Relaxed point defects in ZnBe4Te5 (I-4)

Each is one defect in a periodic cell, named by the atoms that it adds and removes. Nearby atoms may have rearranged, and its site needn't be the most stable one. Unless it was free, the lattice is the bulk crystal's, which may come from another functional.

One interstitial H atom (Be20HTe25Zn5, charge +1), loosely relaxed in HSE06:
51
Lattice="0 9.0446 -5.7288 9.0446 0 -5.7288 -4.5223 -4.5223 -8.5932" pbc="T T T"
Be 1.768 3.639 -17.169
Te 4.558 0.018 -15.755
Te 2.648 5.487 -15.849
Te 0.988 1.906 -15.647
Be 2.779 0.912 -14.313
Be -0.859 2.744 -14.3
Zn 4.556 4.524 -14.32
Te 1.921 -0.957 -13.006
Te -1.865 0.965 -12.989
Te 0.041 4.534 -12.89
Te 3.595 2.626 -12.792
Te 5.51 6.429 -12.788
Te 5.633 -2.411 -12.634
Zn 0.031 0.005 -11.457
Be -3.565 1.778 -11.464
Be 5.447 1.782 -11.471
Be 1.815 3.618 -11.456
Be 7.283 5.391 -11.457
Be 3.648 7.276 -11.465
Be 3.567 -1.746 -11.429
Be -1.649 5.415 -11.376
Te -2.587 3.576 -10.127
Te 6.448 3.552 -10.128
Te 2.666 5.479 -10.142
Te 4.536 0.011 -10.035
Te -0.929 -1.896 -9.917
Te 0.998 1.909 -9.931
Te 8.076 7.093 -9.874
Te -0.897 7.175 -9.89
Be 0.931 -2.735 -8.592
Be 6.296 -0.908 -8.605
Be -2.664 -0.794 -8.628
Be 2.762 0.913 -8.576
Be -0.847 2.778 -8.613
Be 8.193 2.77 -8.618
Zn 4.557 4.526 -8.595
Be 0.967 6.271 -8.611
H -3.828 -3.649 -7.939
Te 1.936 -0.954 -7.263
Te -1.843 1.017 -7.257
Te 7.117 0.997 -7.308
Te 1.981 8.067 -7.293
Te 0.041 4.535 -7.163
Te 3.586 2.635 -7.06
Zn -0.238 8.551 -6.111
Zn 0.053 0.017 -5.73
Be 5.422 1.781 -5.724
Be 1.806 3.631 -5.724
Te 4.544 0.01 -4.301
Te 0.997 1.916 -4.195
Be 2.776 0.926 -2.869

One interstitial H atom (Be20HTe25Zn5, atomic moments summing to 0.6 μB), relaxed in HSE06:
51
Lattice="0 9.0446 -5.7288 9.0446 0 -5.7288 -4.5223 -4.5223 -8.5932" pbc="T T T"
Be 1.776 3.629 -17.179
Te 4.469 0.07 -15.8
Te 2.632 5.484 -15.841
Te 0.952 1.917 -15.653
Zn 4.527 -4.497 -14.305
Be 2.727 0.928 -14.307
Be -0.898 2.765 -14.318
Zn 4.536 4.526 -14.314
Te 1.922 -0.952 -12.987
Te -1.898 0.979 -12.988
Te 0.011 4.534 -12.874
Te 3.558 2.631 -12.781
Te 5.494 6.437 -12.791
Te 5.488 -2.658 -12.696
Zn 0.02 0.025 -11.469
Be -3.617 1.818 -11.484
Be 5.422 1.757 -11.486
Be 7.27 5.421 -11.454
Be 3.633 7.273 -11.461
Be 3.619 -1.765 -11.429
Be 1.782 3.635 -11.435
Be -1.743 5.416 -11.4
Te 6.412 3.555 -10.153
Te -2.605 3.558 -10.105
Te 2.626 5.504 -10.113
Te -0.886 -1.914 -9.95
Te 4.531 0.012 -10.014
Te 0.978 1.908 -9.915
Te 8.077 7.154 -9.935
H -3.475 -2.111 -9.544
Be -2.812 -1.052 -8.684
Be 0.93 -2.75 -8.575
Be 6.311 -0.881 -8.576
Be 2.758 0.905 -8.573
Be -0.896 2.719 -8.584
Be 8.131 2.774 -8.618
Zn 4.531 4.525 -8.594
Be 0.907 6.308 -8.577
Te -1.925 0.914 -7.297
Te 7.154 0.994 -7.253
Te 1.91 -0.951 -7.247
Te 0.001 4.52 -7.157
Te 1.91 8.105 -7.245
Te 3.568 2.634 -7.05
Zn -0.013 0.018 -5.733
Be 5.427 1.787 -5.729
Be 1.777 3.631 -5.717
Te 4.535 0.004 -4.306
Te -0.944 -1.884 -4.175
Te 0.967 1.918 -4.188
Be 2.768 0.901 -2.865

One interstitial H atom (Be20HTe25Zn5, charge -1), relaxed in HSE06:
51
Lattice="0 9.0446 -5.7288 9.0446 0 -5.7288 -4.5223 -4.5223 -8.5932" pbc="T T T"
Be 1.74 3.603 -17.206
Te 2.606 5.467 -15.889
Te 4.515 -0.019 -15.782
Te 0.949 1.867 -15.691
Be -0.888 2.743 -14.362
Be 2.743 0.882 -14.344
Zn 4.523 4.61 -14.285
Te 1.897 -0.996 -13.047
Te -1.884 1.037 -12.949
Te 0.004 4.527 -12.928
Te 5.481 -2.64 -12.824
Te 3.557 2.621 -12.834
Te 5.504 6.435 -12.764
Be 3.623 7.267 -11.558
Be 3.608 -1.796 -11.505
Zn 0.019 -0.034 -11.501
Be 5.404 1.75 -11.508
Be 1.775 3.611 -11.486
Be -1.772 5.417 -11.477
Be -3.601 1.842 -11.412
Be 7.978 5.019 -10.999
Te 2.645 5.482 -10.186
Te 4.517 -0.024 -10.087
Te 6.402 3.457 -10.093
Te -2.629 3.608 -10.1
Te -0.973 -1.913 -9.958
Te 0.972 1.875 -9.974
Te 8.108 7.162 -9.885
Be -0.898 2.715 -8.665
Be 0.923 6.32 -8.693
Be 0.896 -2.743 -8.637
Be 6.237 -0.956 -8.601
Be -2.762 -0.912 -8.619
Be 2.79 0.911 -8.61
Be 8.1 2.632 -8.556
Zn 4.477 4.429 -8.58
Te 0.019 4.522 -7.352
Te 1.88 -0.951 -7.316
Te -1.911 0.961 -7.311
Te 1.911 8.063 -7.293
Te 7.132 0.875 -7.246
Te 3.527 2.579 -7.047
Zn -0.013 -0.01 -5.786
Be 5.39 1.737 -5.808
Zn 0.009 9.002 -5.753
Be 1.074 3.984 -5.27
H 0.004 4.504 -4.45
Te 4.505 -0.017 -4.335
Te -0.974 -1.892 -4.238
Te 0.918 1.837 -4.174
Be 2.752 0.878 -2.889
